Relaxed crystal structures

LaRe4Si2 (Cmmm), relaxed in r2SCAN:
{"group": "Cmmm", "cell": {"a": 4.198, "b": 13.976, "c": 4.166}, "sites": [["La", "2a", 0, 0, 0], ["Re", "4i", 0, 0.302, 0], ["Re", "4j", 0, 0.1933, 0.5], ["Si", "4j", 0, 0.4082, 0.5]]}

LaTc4Si2 (Cmmm), relaxed in r2SCAN:
{"group": "Cmmm", "cell": {"a": 4.161, "b": 13.899, "c": 4.154}, "sites": [["La", "2a", 0, 0, 0], ["Tc", "4i", 0, 0.3019, 0], ["Tc", "4j", 0, 0.195, 0.5], ["Si", "4j", 0, 0.4071, 0.5]]}

LaMo2Tc2Si2 (Cmmm), relaxed in r2SCAN:
{"group": "Cmmm", "cell": {"a": 4.347, "b": 13.591, "c": 4.248}, "sites": [["La", "2a", 0, 0, 0], ["Tc", "4i", 0, 0.3017, 0], ["Mo", "4j", 0, 0.1954, 0.5], ["Si", "4j", 0, 0.4039, 0.5]]}

LaMo2Ru2Si2 (Cmmm), relaxed in r2SCAN:
{"group": "Cmmm", "cell": {"a": 4.241, "b": 13.971, "c": 4.111}, "sites": [["La", "2a", 0, 0, 0], ["Ru", "4i", 0, 0.3075, 0], ["Mo", "4j", 0, 0.1953, 0.5], ["Si", "4j", 0, 0.4067, 0.5]]}

LaSi2 (P6/mmm), relaxed in PBEsol:
{"group": "P6/mmm", "cell": {"a": 4.102, "c": 4.312}, "sites": [["La", "1a", 0, 0, 0], ["Si", "2d", "1/3", "2/3", 0.5]]}

LaGeSi (P-6m2), relaxed in r2SCAN:
{"group": "P-6m2", "cell": {"a": 4.274, "c": 4.366}, "sites": [["La", "1a", 0, 0, 0], ["Si", "1d", "1/3", "2/3", 0.5], ["Ge", "1f", "2/3", "1/3", 0.5]]}

LaAlSi2 (P-3m1), relaxed in PBEsol:
{"group": "P-3m1", "cell": {"a": 4.153, "c": 11.295}, "sites": [["La", "2c", 0, 0, 0.1837], ["Si", "2d", "1/3", "2/3", -0.0048], ["Si", "2d", "1/3", "2/3", 0.3558], ["Al", "2d", "1/3", "2/3", 0.5825]]}

La3Si4 (Immm), relaxed in PBEsol:
{"group": "Immm", "cell": {"a": 4.514, "b": 18.084, "c": 3.964}, "sites": [["La", "2c", 0.5, 0.5, 0], ["La", "4g", 0, 0.1823, 0], ["Si", "4g", 0, 0.3583, 0], ["Si", "4h", 0, 0.4347, 0.5]]}

LaYSi4 (P6/mmm), relaxed in r2SCAN:
{"group": "P6/mmm", "cell": {"a": 4.103, "c": 8.355}, "sites": [["La", "1a", 0, 0, 0], ["Y", "1b", 0, 0, 0.5], ["Si", "4h", "1/3", "2/3", 0.2627]]}
